Relaxed surfaces of YZnGa (P63mc)

Miller indices refer to the conventional cell with roughly a = 4.4 Å, c = 7.0 Å. A slab's termination, or an adsorbate's site, needn't be the most stable one. Unless it was free, the lattice is the bulk crystal's, which may come from another functional.

A (0001) slab (4 Ga, 4 Y and 4 Zn atoms), relaxed in r2SCAN with the first 6 atoms held:
12
Lattice="4.3804 0 0 -2.1902 3.7935 0 0 0 28.1686" pbc="T T F"
Y 0 0 11.251
Ga 2.19 1.265 12.817
Zn 0 2.529 13.316
Y 0 0 14.853
Ga 0 2.529 16.419
Zn 2.19 1.265 16.917
Y 0 0 7.685
Ga 0 2.529 9.107
Zn 2.19 1.265 9.634
Y 0 0 18.511
Ga 2.19 1.265 19.982
Zn 0 2.529 20.192

A (10-12) slab (10 Ga, 10 Y and 10 Zn atoms), relaxed in r2SCAN with the first 8 atoms held:
30
Lattice="4.3804 0 0 0 10.4614 0 0 0 26.9795" pbc="T T F"
Zn 2.19 9.787 11.494
Ga 2.19 7.609 12.874
Zn 0 2.722 13.235
Y 2.19 4.697 13.479
Y 0 9.928 13.479
Ga 2.19 1.462 13.744
Zn 0 7.036 14.106
Ga 0 4.858 15.485
Ga 2.19 3.097 8.041
Zn 0 8.33 8.141
Y 0 5.103 8.175
Y 2.19 10.271 8.297
Ga 2.19 7.226 8.678
Zn 0 2.112 8.833
Ga 0 10.433 10.306
Zn 2.19 5.357 10.463
Y 2.19 2.175 10.921
Y 0 7.428 10.908
Ga 0 4.229 11.112
Zn 2.19 10.449 15.893
Y 2.19 7.213 16.028
Y 0 1.99 16.051
Ga 0 9.245 16.46
Zn 2.19 4.27 16.721
Ga 2.19 2.06 18.132
Zn 0 7.314 18.205
Y 2.19 9.492 18.717
Y 0 4.316 18.754
Zn 0 1.01 18.897
Ga 2.19 6.257 18.886

A (10-13) slab (12 Ga, 12 Y and 12 Zn atoms), relaxed in r2SCAN with the first 15 atoms held:
36
Lattice="4.3804 0 0 2.1902 13.4683 0 0 0 27.1342" pbc="T T F"
Ga 4.38 2.56 11.369
Y 4.38 5.785 11.737
Ga 4.38 8.76 11.707
Zn 2.19 7.958 12.805
Y 2.19 10.917 12.751
Zn 4.38 0.69 13.143
Ga 4.38 12.823 13.398
Ga 2.19 5.554 13.736
Y 2.19 2.58 13.765
Zn 4.38 4.753 14.834
Y 4.38 7.711 14.78
Zn 4.38 10.952 15.172
Ga 2.19 9.617 15.427
Ga 4.38 2.349 15.765
Y 2.19 12.843 15.794
Y 4.38 12.285 7.865
Ga 2.19 1.931 8.061
Y 4.38 3.882 8.618
Zn 4.38 0.833 8.688
Zn 4.38 7.06 9.08
Ga 2.19 5.873 9.486
Y 2.19 8.904 9.638
Ga 2.19 11.886 9.654
Zn 4.38 11.099 10.746
Y 2.19 0.593 10.785
Zn 2.19 3.795 10.947
Zn 2.19 1.535 16.867
Y 2.19 4.531 16.859
Zn 2.19 7.565 16.986
Ga 4.38 6.39 17.463
Y 4.38 9.553 17.809
Ga 4.38 12.589 17.838
Zn 2.19 11.407 18.425
Y 4.38 1.169 18.876
Zn 4.38 4.204 18.917
Ga 2.19 2.983 19.365

A (20-23) slab (14 Ga, 14 Y and 14 Zn atoms), relaxed in r2SCAN with the first 18 atoms held:
42
Lattice="4.3804 0 0 2.1902 18.3584 0 0 0 24.9742" pbc="T T F"
Y 2.19 0.485 10.627
Zn 2.19 16.854 10.666
Zn 4.38 2.889 10.914
Ga 4.38 11.285 11.101
Ga 4.38 15.679 11.349
Y 2.19 13.666 11.371
Y 4.38 8.489 12.115
Zn 2.19 6.499 12.155
Zn 2.19 10.893 12.403
Ga 4.38 0.93 12.59
Ga 4.38 5.324 12.838
Y 2.19 3.311 12.859
Zn 4.38 14.502 13.643
Y 2.19 16.492 13.603
Zn 2.19 0.538 13.891
Ga 2.19 8.934 14.078
Y 4.38 11.315 14.347
Ga 2.19 13.327 14.326
Y 4.38 2.872 7.7
Zn 2.19 0.925 7.755
Zn 2.19 5.428 7.984
Y 4.38 16.087 8.344
Ga 2.19 14.059 8.379
Ga 2.19 18.26 8.487
Y 2.19 10.87 9.15
Zn 4.38 8.876 9.257
Zn 4.38 13.201 9.324
Ga 2.19 3.327 9.637
Ga 2.19 7.721 9.702
Y 4.38 5.705 9.899
Y 2.19 6.06 15.083
Zn 4.38 4.065 15.303
Zn 4.38 8.505 15.323
Ga 4.38 16.932 15.628
Ga 2.19 2.872 15.778
Y 4.38 0.939 15.874
Zn 2.19 11.786 16.459
Y 4.38 14.01 16.587
Zn 2.19 16.014 16.561
Ga 4.38 6.511 16.988
Ga 4.38 10.819 17.299
Y 2.19 8.863 17.354
